Crystal record: FrKNaP (P-3m1)

FrKNaP was modelled from FrRbNaSb (P-3m1; itself a constructed crystal) by replacing Rb by K, then replacing Sb by P.

How was it computed?
Structure relaxed by HSE06 in our DFT code. Also run on that structure: BLYP+SOC (VASP). Relaxed separately: r2SCAN (our DFT code) and r2SCAN+D3(BJ)+SOC (our DFT code).

Computing times, on virtual CPUs of a shared AMD EPYC server
Method | k-points | One run
HSE06 (our DFT code) | 5×5×2 | 66 s on 2 CPUs
r2SCAN (our DFT code) | 5×5×2 | 31 s on 1 CPU
BLYP+SOC (VASP) | 5×5×2 | not given
r2SCAN+D3(BJ)+SOC (our DFT code) | 5×5×2 | 51 s on 1 CPU
N12-SX (VASP) | 3×3×1 | not given
One run is the wall time to compute the 8-atom cell from scratch, at fixed geometry with those k-points, plus any analysis of its bands, orbitals and charges, which differs between methods.

The formation energy's elemental references include orthorhombic P.

Where are the atoms?
Trigonal, P-3m1 (No. 164), with a = 5.156 Å, c = 13.861 Å
Na 2c (0, 0, 0.3151)
K 2d (1/3, 2/3, 0.4308)
P 2d (2/3, 1/3, 0.3134)
Fr 2d (1/3, 2/3, 0.1536)

What does the calculation predict?
Band gap (eV): HSE06 gives 0.38, r2SCAN gives 0.31, r2SCAN+D3(BJ)+SOC gives 0.47, BLYP+SOC gives 0.04
Formation energy (eV/atom): HSE06 gives −0.264, r2SCAN gives −0.367, r2SCAN+D3(BJ)+SOC gives −0.392
Volume per atom (Å³): HSE06 gives 39.89, r2SCAN gives 38.07, r2SCAN+D3(BJ)+SOC gives 35.87
Bulk modulus (GPa): HSE06 gives 6, r2SCAN gives 8
Harmonic-mean electron mass (m_e): r2SCAN gives 0.128, r2SCAN+D3(BJ)+SOC gives 0.148
Shear modulus (GPa): HSE06 gives 4, r2SCAN gives 6

In HSE06 the gap is direct. TM in the program VASP has no result, as its relaxation didn't settle in 14 steps.

What is known of its stability?
At 0 K, PBEsol in our DFT code finds no imaginary vibration at the zone centre, though the machine-learned potential PET-MAD-S 1.6 finds it unstable against strain.